Relaxed structures from a DFT study of SiClI adsorbed on Si-terminated PtSi(011) (axes b < a < c)

They can include metastable forms and reference structures, such as a clean host or a free molecule. Learned potentials proposed many of the starting structures, and made any amorphous part.

A slab (ClIPt48Si49), relaxed in rev-vdW-DF2 with the first 48 atoms held:
99
Lattice="13.2958 0 0 -5.9615 11.8844 0 0 0 25" pbc="T T F"
Si 6.135 1.099 6
Si 12.101 1.52 6
Si 1.321 4.07 6
Si 7.286 4.491 6
Si -3.494 7.041 6
Si 2.472 7.462 6
Si 4.988 10.012 6
Si -2.342 10.433 6
Pt 3.877 0.831 6.859
Pt 8.06 2.352 6.859
Pt -0.938 3.802 6.859
Pt 3.245 5.323 6.859
Pt 7.544 6.773 6.859
Pt -1.569 8.294 6.859
Pt 2.729 9.744 6.859
Pt 6.912 11.265 6.859
Pt 10.164 0.376 7.21
Pt 1.167 1.826 7.21
Pt 5.35 3.347 7.21
Pt 9.648 4.797 7.21
Pt 0.535 6.318 7.21
Pt 4.834 7.768 7.21
Pt -4.279 9.289 7.21
Pt 0.019 10.739 7.21
Si 7.906 0.108 8.069
Si 10.422 2.658 8.069
Si 3.091 3.079 8.069
Si 5.607 5.629 8.069
Si -1.723 6.051 8.069
Si 0.793 8.601 8.069
Si 6.758 9.022 8.069
Si -4.021 11.572 8.069
Si 4.608 0.151 9.099
Si 7.124 2.701 9.099
Si -0.206 3.122 9.099
Si 2.31 5.672 9.099
Si 8.275 6.093 9.099
Si -2.505 8.643 9.099
Si 3.461 9.065 9.099
Si 5.977 11.615 9.099
Pt 0.567 0.984 9.958
Pt 4.866 2.433 9.958
Pt 9.049 3.955 9.958
Pt 0.051 5.405 9.958
Pt 4.234 6.926 9.958
Pt 8.533 8.376 9.958
Pt -0.58 9.897 9.958
Pt 3.719 11.347 9.958
Pt 5.796 9.415 10.23
Pt 6.952 0.476 10.267
Pt 11.174 1.967 10.266
Pt 2.141 3.445 10.269
Pt 6.351 4.925 10.262
Pt -2.671 6.412 10.256
Pt 1.543 7.905 10.26
Pt -3.272 10.872 10.293
Si 6.531 7.248 11.022
Si 2.844 1.301 11.129
Si 8.944 1.636 11.124
Si -1.959 4.268 11.111
Si -0.688 7.582 11.125
Si 1.688 10.214 11.111
Si 7.796 10.553 11.132
Si 4.122 4.604 11.16
Si -0.413 1.228 12.296
Si 5.508 1.65 12.302
Si 8.043 4.147 12.263
Si 0.745 4.626 12.299
Si 3.209 7.162 12.304
Si 9.2 7.581 12.29
Si -1.625 10.138 12.307
Si 4.378 10.577 12.268
Pt 5.208 8.378 12.876
Pt 10.547 0.98 13.048
Pt 10.03 5.379 13.012
Pt 7.258 6.319 13.05
Pt 0.375 11.347 13.039
Pt 1.559 2.457 13.057
Pt 5.695 3.936 13.101
Pt 0.9 6.927 13.066
Pt 3.546 0.411 13.217
Pt 7.829 1.893 13.207
Pt -1.228 3.393 13.193
Pt -1.801 7.844 13.207
Pt 2.412 9.349 13.184
Pt -3.949 9.834 13.169
Pt 6.701 10.827 13.211
Pt 3.054 4.922 13.295
Si 1.275 0.185 14.184
Si 3.813 2.71 14.178
Si 9.784 3.134 14.154
Si -1.015 5.68 14.155
Si 5.069 6.208 14.164
Si 7.33 8.585 14.151
Si 0.135 9.098 14.164
Si 2.663 11.629 14.156
Si 6.101 7.488 15.924
I 4.637 9.09 17.15
Cl 7.161 6.371 17.326

A slab (ClIPt48Si49), relaxed in rev-vdW-DF2 with the first 48 atoms held:
99
Lattice="13.2958 0 0 -5.9615 11.8844 0 0 0 25" pbc="T T F"
Si 6.135 1.099 6
Si 12.101 1.52 6
Si 1.321 4.07 6
Si 7.286 4.491 6
Si -3.494 7.041 6
Si 2.472 7.462 6
Si 4.988 10.012 6
Si -2.342 10.433 6
Pt 3.877 0.831 6.859
Pt 8.06 2.352 6.859
Pt -0.938 3.802 6.859
Pt 3.245 5.323 6.859
Pt 7.544 6.773 6.859
Pt -1.569 8.294 6.859
Pt 2.729 9.744 6.859
Pt 6.912 11.265 6.859
Pt 10.164 0.376 7.21
Pt 1.167 1.826 7.21
Pt 5.35 3.347 7.21
Pt 9.648 4.797 7.21
Pt 0.535 6.318 7.21
Pt 4.834 7.768 7.21
Pt -4.279 9.289 7.21
Pt 0.019 10.739 7.21
Si 7.906 0.108 8.069
Si 10.422 2.658 8.069
Si 3.091 3.079 8.069
Si 5.607 5.629 8.069
Si -1.723 6.051 8.069
Si 0.793 8.601 8.069
Si 6.758 9.022 8.069
Si -4.021 11.572 8.069
Si 4.608 0.151 9.099
Si 7.124 2.701 9.099
Si -0.206 3.122 9.099
Si 2.31 5.672 9.099
Si 8.275 6.093 9.099
Si -2.505 8.643 9.099
Si 3.461 9.065 9.099
Si 5.977 11.615 9.099
Pt 0.567 0.984 9.958
Pt 4.866 2.433 9.958
Pt 9.049 3.955 9.958
Pt 0.051 5.405 9.958
Pt 4.234 6.926 9.958
Pt 8.533 8.376 9.958
Pt -0.58 9.897 9.958
Pt 3.719 11.347 9.958
Pt 6.953 0.475 10.267
Pt 11.174 1.972 10.266
Pt 2.134 3.44 10.251
Pt 6.351 4.935 10.262
Pt -2.675 6.418 10.254
Pt 1.544 7.91 10.262
Pt 5.803 9.388 10.277
Pt -3.27 10.879 10.283
Si 2.842 1.303 11.13
Si 8.944 1.634 11.127
Si -1.965 4.274 11.115
Si 4.107 4.612 11.114
Si 6.551 7.24 11.104
Si -0.689 7.584 11.124
Si 1.689 10.215 11.123
Si 7.789 10.566 11.122
Si -0.425 1.263 12.274
Si 5.514 1.623 12.295
Si 8.048 4.155 12.273
Si 0.714 4.642 12.295
Si 3.209 7.204 12.271
Si 9.182 7.588 12.284
Si -1.597 10.139 12.292
Si 4.387 10.564 12.271
Pt 10.539 0.987 13.04
Pt 1.552 2.467 13.04
Pt 5.69 3.925 13.025
Pt 10.037 5.389 13
Pt 0.395 11.335 13.045
Pt 0.9 6.946 13.061
Pt 5.245 8.379 13.051
Pt -3.943 9.877 13.081
Pt 3.551 0.409 13.209
Pt 7.824 1.889 13.207
Pt -1.236 3.407 13.203
Pt 3.02 4.905 13.23
Pt 7.28 6.298 13.237
Pt -1.805 7.853 13.203
Pt 2.441 9.357 13.205
Pt 6.682 10.896 13.21
Si 4.962 6.147 14.023
Si 1.291 0.227 14.194
Si 3.799 2.709 14.175
Si 9.773 3.134 14.155
Si -1.013 5.699 14.171
Si 7.436 8.833 14.22
Si 0.141 9.099 14.171
Si 2.679 11.643 14.179
Si 7.601 6.901 15.526
I 5.341 6.599 16.803
Cl 9.088 6.465 16.892

A slab (ClIPt48Si49), relaxed in rev-vdW-DF2 with the first 48 atoms held:
99
Lattice="13.2958 0 0 -5.9615 11.8844 0 0 0 25" pbc="T T F"
Si 6.135 1.099 6
Si 12.101 1.52 6
Si 1.321 4.07 6
Si 7.286 4.491 6
Si -3.494 7.041 6
Si 2.472 7.462 6
Si 4.988 10.012 6
Si -2.342 10.433 6
Pt 3.877 0.831 6.859
Pt 8.06 2.352 6.859
Pt -0.938 3.802 6.859
Pt 3.245 5.323 6.859
Pt 7.544 6.773 6.859
Pt -1.569 8.294 6.859
Pt 2.729 9.744 6.859
Pt 6.912 11.265 6.859
Pt 10.164 0.376 7.21
Pt 1.167 1.826 7.21
Pt 5.35 3.347 7.21
Pt 9.648 4.797 7.21
Pt 0.535 6.318 7.21
Pt 4.834 7.768 7.21
Pt -4.279 9.289 7.21
Pt 0.019 10.739 7.21
Si 7.906 0.108 8.069
Si 10.422 2.658 8.069
Si 3.091 3.079 8.069
Si 5.607 5.629 8.069
Si -1.723 6.051 8.069
Si 0.793 8.601 8.069
Si 6.758 9.022 8.069
Si -4.021 11.572 8.069
Si 4.608 0.151 9.099
Si 7.124 2.701 9.099
Si -0.206 3.122 9.099
Si 2.31 5.672 9.099
Si 8.275 6.093 9.099
Si -2.505 8.643 9.099
Si 3.461 9.065 9.099
Si 5.977 11.615 9.099
Pt 0.567 0.984 9.958
Pt 4.866 2.433 9.958
Pt 9.049 3.955 9.958
Pt 0.051 5.405 9.958
Pt 4.234 6.926 9.958
Pt 8.533 8.376 9.958
Pt -0.58 9.897 9.958
Pt 3.719 11.347 9.958
Pt 2.129 3.473 10.229
Pt 6.958 0.47 10.256
Pt 11.172 1.963 10.26
Pt 6.356 4.93 10.293
Pt -2.676 6.418 10.267
Pt 1.545 7.909 10.266
Pt 5.808 9.387 10.269
Pt -3.278 10.867 10.262
Si 2.864 1.306 11.021
Si 8.941 1.64 11.125
Si -1.98 4.271 11.112
Si 4.129 4.611 11.131
Si 6.51 7.243 11.13
Si -0.685 7.577 11.124
Si 1.708 10.21 11.111
Si 7.789 10.546 11.161
Si -0.459 1.22 12.304
Si 5.533 1.638 12.291
Si 8.003 4.196 12.308
Si 0.71 4.635 12.268
Si 3.253 7.17 12.296
Si 9.175 7.592 12.302
Si -1.585 10.089 12.262
Si 4.412 10.568 12.299
Pt 1.54 2.436 12.874
Pt 3.592 0.376 13.05
Pt 10.003 5.405 13.04
Pt 0.918 6.922 13.048
Pt 0.402 11.321 13.012
Pt 10.528 0.984 13.067
Pt 5.226 8.399 13.057
Pt -3.934 9.878 13.102
Pt 7.828 1.901 13.207
Pt -1.256 3.406 13.185
Pt 5.679 3.891 13.17
Pt 3.033 4.884 13.209
Pt 7.213 6.353 13.217
Pt -1.801 7.836 13.206
Pt 2.439 9.335 13.194
Pt 6.72 10.864 13.294
Si 1.402 0.265 14.162
Si 3.662 2.641 14.15
Si 9.763 3.156 14.164
Si -1.005 5.688 14.156
Si 4.941 6.127 14.183
Si 7.48 8.652 14.179
Si 0.155 9.076 14.155
Si 2.652 11.622 14.155
Si 2.42 1.555 15.923
I 0.949 3.185 17.111
Cl 3.46 0.451 17.35

A slab (ClIPt48Si49), relaxed in rev-vdW-DF2 with the first 48 atoms held:
99
Lattice="13.2958 0 0 -5.9615 11.8844 0 0 0 25" pbc="T T F"
Si 6.135 1.099 6
Si 12.101 1.52 6
Si 1.321 4.07 6
Si 7.286 4.491 6
Si -3.494 7.041 6
Si 2.472 7.462 6
Si 4.988 10.012 6
Si -2.342 10.433 6
Pt 3.877 0.831 6.859
Pt 8.06 2.352 6.859
Pt -0.938 3.802 6.859
Pt 3.245 5.323 6.859
Pt 7.544 6.773 6.859
Pt -1.569 8.294 6.859
Pt 2.729 9.744 6.859
Pt 6.912 11.265 6.859
Pt 10.164 0.376 7.21
Pt 1.167 1.826 7.21
Pt 5.35 3.347 7.21
Pt 9.648 4.797 7.21
Pt 0.535 6.318 7.21
Pt 4.834 7.768 7.21
Pt -4.279 9.289 7.21
Pt 0.019 10.739 7.21
Si 7.906 0.108 8.069
Si 10.422 2.658 8.069
Si 3.091 3.079 8.069
Si 5.607 5.629 8.069
Si -1.723 6.051 8.069
Si 0.793 8.601 8.069
Si 6.758 9.022 8.069
Si -4.021 11.572 8.069
Si 4.608 0.151 9.099
Si 7.124 2.701 9.099
Si -0.206 3.122 9.099
Si 2.31 5.672 9.099
Si 8.275 6.093 9.099
Si -2.505 8.643 9.099
Si 3.461 9.065 9.099
Si 5.977 11.615 9.099
Pt 0.567 0.984 9.958
Pt 4.866 2.433 9.958
Pt 9.049 3.955 9.958
Pt 0.051 5.405 9.958
Pt 4.234 6.926 9.958
Pt 8.533 8.376 9.958
Pt -0.58 9.897 9.958
Pt 3.719 11.347 9.958
Pt -3.267 10.896 10.22
Pt 6.961 0.468 10.277
Pt 11.178 1.963 10.256
Pt 2.137 3.447 10.269
Pt 6.361 4.943 10.262
Pt -2.657 6.418 10.283
Pt 1.535 7.913 10.263
Pt 5.801 9.391 10.286
Si 2.857 1.303 11.111
Si 8.96 1.625 11.132
Si -1.943 4.26 11.123
Si 4.133 4.609 11.123
Si 6.49 7.244 11.125
Si 1.717 10.205 11.122
Si 7.775 10.586 11.111
Si -0.698 7.595 11.226
Si 9.24 7.536 12.201
Si -0.413 1.207 12.312
Si 5.57 1.626 12.292
Si 8.063 4.157 12.281
Si 0.74 4.615 12.292
Si 3.269 7.161 12.306
Si -1.522 10.102 12.277
Si 4.451 10.524 12.309
Pt -3.849 9.9 12.854
Pt 10.576 0.955 13.041
Pt 5.748 3.941 13.026
Pt 10.041 5.357 13.002
Pt 0.902 6.938 13.046
Pt 1.568 2.417 13.056
Pt 5.257 8.328 13.134
Pt 0.436 11.31 13.063
Pt 3.617 0.425 13.174
Pt 7.865 1.868 13.216
Pt -1.205 3.395 13.213
Pt 3.039 4.866 13.207
Pt 7.277 6.346 13.171
Pt 2.487 9.331 13.2
Pt 6.763 10.782 13.274
Pt -1.867 7.846 13.521
Si 1.359 0.135 14.128
Si 7.636 8.62 14.146
Si 3.849 2.712 14.173
Si 9.803 3.128 14.156
Si -0.941 5.662 14.233
Si 4.998 6.077 14.168
Si 0.195 9.095 14.174
Si 2.722 11.617 14.206
Si -3.538 8.217 15.301
Cl 9.592 6.628 16.672
I -3.111 10.196 16.815

A slab (ClIPt48Si49), relaxed in rev-vdW-DF2 with the first 48 atoms held:
99
Lattice="13.2958 0 0 -5.9615 11.8844 0 0 0 25" pbc="T T F"
Si 6.135 1.099 6
Si 12.101 1.52 6
Si 1.321 4.07 6
Si 7.286 4.491 6
Si -3.494 7.041 6
Si 2.472 7.462 6
Si 4.988 10.012 6
Si -2.342 10.433 6
Pt 3.877 0.831 6.859
Pt 8.06 2.352 6.859
Pt -0.938 3.802 6.859
Pt 3.245 5.323 6.859
Pt 7.544 6.773 6.859
Pt -1.569 8.294 6.859
Pt 2.729 9.744 6.859
Pt 6.912 11.265 6.859
Pt 10.164 0.376 7.21
Pt 1.167 1.826 7.21
Pt 5.35 3.347 7.21
Pt 9.648 4.797 7.21
Pt 0.535 6.318 7.21
Pt 4.834 7.768 7.21
Pt -4.279 9.289 7.21
Pt 0.019 10.739 7.21
Si 7.906 0.108 8.069
Si 10.422 2.658 8.069
Si 3.091 3.079 8.069
Si 5.607 5.629 8.069
Si -1.723 6.051 8.069
Si 0.793 8.601 8.069
Si 6.758 9.022 8.069
Si -4.021 11.572 8.069
Si 4.608 0.151 9.099
Si 7.124 2.701 9.099
Si -0.206 3.122 9.099
Si 2.31 5.672 9.099
Si 8.275 6.093 9.099
Si -2.505 8.643 9.099
Si 3.461 9.065 9.099
Si 5.977 11.615 9.099
Pt 0.567 0.984 9.958
Pt 4.866 2.433 9.958
Pt 9.049 3.955 9.958
Pt 0.051 5.405 9.958
Pt 4.234 6.926 9.958
Pt 8.533 8.376 9.958
Pt -0.58 9.897 9.958
Pt 3.719 11.347 9.958
Pt 6.36 4.952 10.23
Pt 6.973 0.477 10.274
Pt 11.165 1.97 10.264
Pt 2.134 3.45 10.289
Pt -2.67 6.409 10.277
Pt 1.548 7.906 10.256
Pt 5.806 9.391 10.266
Pt -3.268 10.886 10.262
Si 2.82 1.302 11.124
Si -1.951 4.263 11.123
Si 4.114 4.639 11.117
Si 6.523 7.246 11.115
Si -0.671 7.568 11.132
Si 1.726 10.202 11.119
Si 7.799 10.552 11.124
Si 8.934 1.652 11.219
Si 5.565 1.598 12.195
Si -0.401 1.219 12.309
Si 8.103 4.164 12.275
Si 0.786 4.577 12.307
Si 3.259 7.144 12.312
Si 9.235 7.567 12.294
Si -1.57 10.094 12.283
Si 4.401 10.561 12.293
Pt 5.784 3.957 12.89
Pt 0.951 6.892 13.035
Pt 5.237 8.363 13.044
Pt -3.886 9.883 13.025
Pt 0.411 11.297 12.979
Pt 10.529 0.996 13.053
Pt 1.589 2.385 13.14
Pt 10.06 5.366 13.068
Pt 3.606 0.4 13.166
Pt -1.183 3.39 13.201
Pt 7.285 6.367 13.182
Pt -1.766 7.807 13.217
Pt 2.46 9.333 13.211
Pt 6.702 10.809 13.206
Pt 3.1 4.834 13.273
Pt 7.76 1.898 13.494
Si 3.97 2.667 14.146
Si 5.023 6.094 14.13
Si 1.327 0.132 14.172
Si 9.818 3.147 14.169
Si -0.943 5.675 14.204
Si 7.512 8.655 14.174
Si 0.178 9.063 14.155
Si 2.712 11.599 14.245
Si 6.092 2.223 15.294
Cl 6.517 3.777 16.634
I 5.834 0.21 16.824
